Relaxed structures: Fm-3m Ir(111) on P-3m1 SrZn2P2(0001)

7 cells of Ir(111) on 3 of SrZn2P2(0001), with [12-3] along [1-100]; the film is strained by −1.7% and −1.7% in the plane and +1.0% along its normal. The learned potential PET-MAD placed the film on the substrate, for up to three pairs of terminations. DFT then relaxed up to 6 Å on each side of the interface, with the rest of the substrate held and the rest of the film rigid, and the same atoms of each slab alone.

The interface (Ir42P24Sr12Zn24), relaxed in r2SCAN+rVV10:
102
Lattice="0 7.0461 0 -6.1021 -3.523 0 0 0 53.76" pbc="T T F"
Zn -4.07 -2.347 7.203
Zn -2.036 1.176 7.203
Zn -0.002 4.699 7.203
P -2.037 -1.174 7.55
P -4.071 2.349 7.55
P -0.003 2.349 7.55
Sr -4.07 0.001 9.616
Sr -0.002 0.001 9.616
Sr -2.036 3.524 9.616
P -4.069 -2.349 11.552
P -2.035 1.174 11.552
P -0.001 4.697 11.552
Zn -2.034 -1.174 12.215
Zn -4.068 2.349 12.215
Zn 0 2.349 12.215
Zn -4.068 -2.349 14.058
Zn -2.034 1.174 14.058
Zn 0 4.697 14.058
P -2.034 -1.174 14.725
P -4.068 2.349 14.725
P 0 2.349 14.725
Sr -4.068 0 16.676
Sr 0 0 16.676
Sr -2.034 3.523 16.676
P -4.068 -2.349 18.628
P -2.034 1.174 18.628
P 0 4.697 18.628
Zn -2.034 -1.174 19.294
Zn -4.068 2.349 19.294
Zn 0 2.349 19.294
Zn -4.068 -2.349 21.137
Zn -2.034 1.174 21.137
Zn 0 4.697 21.137
P -2.034 -1.174 21.804
P -4.068 2.349 21.804
P 0 2.349 21.804
Sr -4.068 0 23.756
Sr 0 0 23.756
Sr -2.034 3.523 23.756
P -4.068 -2.349 25.707
P -2.034 1.174 25.707
P 0 4.697 25.707
Zn -2.034 -1.174 26.374
Zn -4.068 2.349 26.374
Zn 0 2.349 26.374
Zn -4.068 -2.349 28.217
Zn -2.034 1.174 28.217
Zn 0 4.697 28.217
P -6.1 -1.17 28.883
P -2.041 -1.173 28.883
P -4.068 2.343 28.883
Sr -4.074 -0.001 30.849
Sr -0.006 0 30.802
Sr -2.042 3.522 30.815
P -0.032 4.727 32.844
P -2.009 1.177 32.865
P -4.096 4.663 32.864
Zn -2.064 -1.174 33.188
Zn -4.071 2.329 33.19
Zn -0.001 2.367 33.188
Ir -0.282 5.474 35.14
Ir -1.217 1.013 35.158
Ir -4.614 4.056 35.159
Ir -2.035 3.516 35.54
Ir -2.905 -1.006 35.562
Ir -5.52 -0.517 35.559
Ir -3.792 1.499 35.561
Ir -0.008 7.037 37.487
Ir -4.375 -1.53 37.698
Ir -2.605 0.493 37.7
Ir -5.242 1.015 37.697
Ir -0.875 2.499 37.692
Ir -3.504 3.014 37.689
Ir -1.743 5.03 37.694
Ir -5.823 -2.028 39.901
Ir -1.447 -0.513 39.899
Ir -4.073 -0.008 39.896
Ir -2.325 2.001 39.902
Ir -4.947 2.518 39.902
Ir -0.585 4.026 39.903
Ir -3.205 4.518 39.903
Ir -2.912 -1.013 42.14
Ir -5.527 -0.51 42.14
Ir -1.168 1 42.14
Ir -3.783 1.503 42.14
Ir -2.04 3.517 42.14
Ir -4.655 4.02 42.14
Ir -0.296 5.53 42.14
Ir -4.361 -1.518 44.358
Ir -2.618 0.495 44.358
Ir -5.233 0.998 44.358
Ir -0.874 2.508 44.358
Ir -3.49 3.011 44.358
Ir -1.746 5.025 44.358
Ir -0.003 7.038 44.358
Ir -5.813 -2.021 46.549
Ir -1.454 -0.511 46.549
Ir -4.069 -0.008 46.549
Ir -2.326 2.005 46.549
Ir -4.941 2.508 46.549
Ir -0.583 4.018 46.549
Ir -3.198 4.521 46.549

The strained slab of Fm-3m Ir(111) alone (Ir42), relaxed in r2SCAN+rVV10:
42
Lattice="0 7.0461 0 -6.1021 -3.523 0 0 0 25.6" pbc="T T F"
Ir -2.925 -1.016 7.266
Ir -5.54 -0.513 7.266
Ir -1.181 0.997 7.266
Ir -3.796 1.501 7.266
Ir -2.053 3.514 7.266
Ir -4.668 4.017 7.266
Ir -0.309 5.527 7.266
Ir -4.378 -1.518 9.456
Ir -0.019 -0.008 9.456
Ir -2.634 0.495 9.456
Ir -5.249 0.999 9.456
Ir -0.891 2.508 9.456
Ir -3.506 3.012 9.456
Ir -1.762 5.025 9.456
Ir -5.829 -2.026 11.681
Ir -1.471 -0.516 11.681
Ir -4.086 -0.013 11.681
Ir -2.342 2 11.681
Ir -4.958 2.503 11.681
Ir -0.599 4.013 11.681
Ir -3.214 4.516 11.681
Ir -2.926 -1.014 13.924
Ir -5.541 -0.51 13.924
Ir -1.182 1 13.924
Ir -3.797 1.503 13.924
Ir -2.054 3.516 13.924
Ir -4.669 4.019 13.924
Ir -0.311 5.529 13.924
Ir -4.375 -1.519 16.142
Ir -0.017 -0.009 16.142
Ir -2.632 0.494 16.142
Ir -5.247 0.998 16.142
Ir -0.889 2.508 16.142
Ir -3.504 3.011 16.142
Ir -1.76 5.024 16.142
Ir -5.827 -2.022 18.333
Ir -1.468 -0.512 18.333
Ir -4.084 -0.009 18.333
Ir -2.34 2.005 18.333
Ir -4.955 2.508 18.333
Ir -0.597 4.018 18.333
Ir -3.212 4.521 18.333
